Relaxed crystal structures

KTaN2 (Pbca), relaxed in r2SCAN:
{"group": "Pbca", "cell": {"a": 5.896, "b": 11.814, "c": 16.62}, "sites": [["K", "8c", 0.762, 0.0027, 0.0597], ["K", "8c", 0.782, 0.2624, 0.1839], ["Ta", "8c", 0.2644, 0.0099, 0.1895], ["Ta", "8c", 0.2666, 0.2654, 0.0647], ["N", "8c", 0.5496, 0.2967, 0.0105], ["N", "8c", 0.1486, 0.4072, 0.1042], ["N", "8c", 0.4496, 0.9825, 0.2833], ["N", "8c", 0.3119, 0.1643, 0.1549]]}

Mn2TaN3 (Cmc21), relaxed in r2SCAN:
{"group": "Cmc2_1", "cell": {"a": 9.92, "b": 5.772, "c": 5.446}, "sites": [["Mn", "8b", 0.1695, 0.3351, 0], ["Ta", "4a", 0, 0.1696, 0.4964], ["N", "8b", 0.158, 0.3283, 0.3824], ["N", "4a", 0, 0.1505, 0.861]]}

Fe2TaN3 (Cmc21), relaxed in r2SCAN:
{"group": "Cmc2_1", "cell": {"a": 9.396, "b": 5.523, "c": 5.482}, "sites": [["Fe", "8b", 0.1627, 0.3171, 0], ["Ta", "4a", 0, 0.157, 0.4433], ["N", "8b", 0.1708, 0.3418, 0.361], ["N", "4a", 0, 0.1812, 0.8064]]}

Mn3FeTa2N6 (P21), relaxed in r2SCAN:
{"group": "P2_1", "cell": {"a": 5.672, "b": 5.459, "c": 9.875, "beta": 90.34}, "sites": [["Fe", "2a", 0.3105, 0, 0.1727], ["Mn", "2a", 0.3225, -0.0101, 0.8289], ["Mn", "2a", 0.8238, -0.0113, 0.6739], ["Mn", "2a", 0.8208, -0.0115, 0.3238], ["Ta", "2a", 0.1722, 0.4772, -0.0003], ["Ta", "2a", 0.6746, 0.4851, 0.5023], ["N", "2a", 0.3382, 0.3625, 0.1596], ["N", "2a", 0.3461, 0.368, 0.8444], ["N", "2a", 0.8348, 0.3682, 0.6631], ["N", "2a", 0.8341, 0.3679, 0.3454], ["N", "2a", 0.153, 0.8397, 0.0006], ["N", "2a", 0.6492, 0.8485, 0.499]]}

Zn3FeTa2N6 (P21), relaxed in r2SCAN:
{"group": "P2_1", "cell": {"a": 5.711, "b": 5.394, "c": 9.791, "beta": 90.16}, "sites": [["Fe", "2a", 0.3208, 0.003, 0.1706], ["Zn", "2a", 0.3367, -0.0041, 0.8294], ["Zn", "2a", 0.8379, -0.0039, 0.6708], ["Zn", "2a", 0.8318, -0.0022, 0.3247], ["Ta", "2a", 0.1682, 0.4777, 0.0008], ["Ta", "2a", 0.6712, 0.4874, 0.5008], ["N", "2a", 0.3334, 0.3717, 0.1632], ["N", "2a", 0.3357, 0.3718, 0.8427], ["N", "2a", 0.8339, 0.3744, 0.661], ["N", "2a", 0.8299, 0.374, 0.3414], ["N", "2a", 0.158, 0.8437, -0.0012], ["N", "2a", 0.6529, 0.8548, 0.4986]]}

Zn5Al3CrTa3N12 (Pc), relaxed in r2SCAN:
{"group": "Pn", "cell": {"a": 6.555, "b": 16.902, "c": 5.218, "beta": 89.85}, "sites": [["Ta", "2a", 0, 0.0559, 0], ["Ta", "2a", 0.0011, 0.3896, -0.003], ["Ta", "2a", 0.0008, 0.7226, -0.0032], ["Zn", "2a", 0.503, 0.0564, 0.0006], ["Zn", "2a", 0.5, 0.3904, -0.0019], ["Zn", "2a", 0.4986, 0.7223, -0.0037], ["Al", "2a", 0.2502, 0.2235, -0.0034], ["Al", "2a", 0.2499, 0.5553, -0.0021], ["Al", "2a", 0.2504, 0.8874, 0.0006], ["Zn", "2a", 0.7519, 0.2216, -0.0036], ["Zn", "2a", 0.7528, 0.5542, -0.0035], ["Cr", "2a", 0.757, 0.8892, 0.9977], ["N", "2a", 0.9819, 0.0602, 0.3701], ["N", "2a", 0.9857, 0.3942, 0.3685], ["N", "2a", 0.986, 0.7264, 0.3689], ["N", "2a", 0.5203, 0.055, 0.3963], ["N", "2a", 0.517, 0.3883, 0.391], ["N", "2a", 0.5161, 0.721, 0.3891], ["N", "2a", 0.2583, 0.2283, 0.3566], ["N", "2a", 0.2601, 0.5594, 0.3592], ["N", "2a", 0.2602, 0.8921, 0.3607], ["N", "2a", 0.7423, 0.218, 0.3897], ["N", "2a", 0.7417, 0.5508, 0.3909], ["N", "2a", 0.744, 0.8839, 0.3952]]}

Mn3FeAl2Ta2N8 (Pc), relaxed in r2SCAN:
{"group": "Pn", "cell": {"a": 6.612, "b": 11.262, "c": 5.268, "beta": 90.36}, "sites": [["Ta", "2a", 0, 0.0818, 0], ["Ta", "2a", 0.0027, 0.5847, 0.0031], ["Fe", "2a", 0.499, 0.0837, 0.9984], ["Mn", "2a", 0.5016, 0.5844, 0.0014], ["Al", "2a", 0.2523, 0.3323, 0.0031], ["Al", "2a", 0.251, 0.8342, 0.0008], ["Mn", "2a", 0.7537, 0.3316, -0.0006], ["Mn", "2a", 0.7514, 0.8335, 0.002], ["N", "2a", 0.9826, 0.0906, 0.369], ["N", "2a", 0.9833, 0.5927, 0.371], ["N", "2a", 0.5196, 0.0838, 0.3911], ["N", "2a", 0.5224, 0.5817, 0.3978], ["N", "2a", 0.2644, 0.3394, 0.3604], ["N", "2a", 0.261, 0.8425, 0.3592], ["N", "2a", 0.7401, 0.3249, 0.3972], ["N", "2a", 0.7415, 0.8277, 0.4014]]}

Zn4Fe2Al3Ta3N12 (Pc), relaxed in r2SCAN:
{"group": "Pn", "cell": {"a": 6.51, "b": 16.828, "c": 5.238, "beta": 89.56}, "sites": [["Ta", "2a", 0.0048, 0.0545, -0.0202], ["Ta", "2a", 0.0043, 0.3886, -0.0013], ["Ta", "2a", -0.0005, 0.7232, -0.0011], ["Fe", "2a", 0.5384, 0.042, 0.0081], ["Zn", "2a", 0.5007, 0.3896, -0.0003], ["Zn", "2a", 0.5069, 0.7236, -0.0006], ["Al", "2a", 0.2564, 0.2193, 0.0017], ["Al", "2a", 0.2512, 0.5562, -0.0007], ["Al", "2a", 0.2535, 0.8844, -0.0082], ["Zn", "2a", 0.7554, 0.2223, -0.0042], ["Zn", "2a", 0.7532, 0.5532, -0.0018], ["Fe", "2a", 0.7511, 0.9006, 1.0107], ["N", "2a", 0.9842, 0.0647, 0.3504], ["N", "2a", 0.9889, 0.3933, 0.369], ["N", "2a", 0.9886, 0.7273, 0.3696], ["N", "2a", 0.5211, 0.0594, 0.3846], ["N", "2a", 0.5158, 0.3877, 0.3913], ["N", "2a", 0.5239, 0.7225, 0.3919], ["N", "2a", 0.2628, 0.221, 0.3629], ["N", "2a", 0.2621, 0.5605, 0.3594], ["N", "2a", 0.266, 0.8905, 0.3493], ["N", "2a", 0.7455, 0.2207, 0.3873], ["N", "2a", 0.7438, 0.5502, 0.3915], ["N", "2a", 0.7554, 0.8872, 0.3879]]}
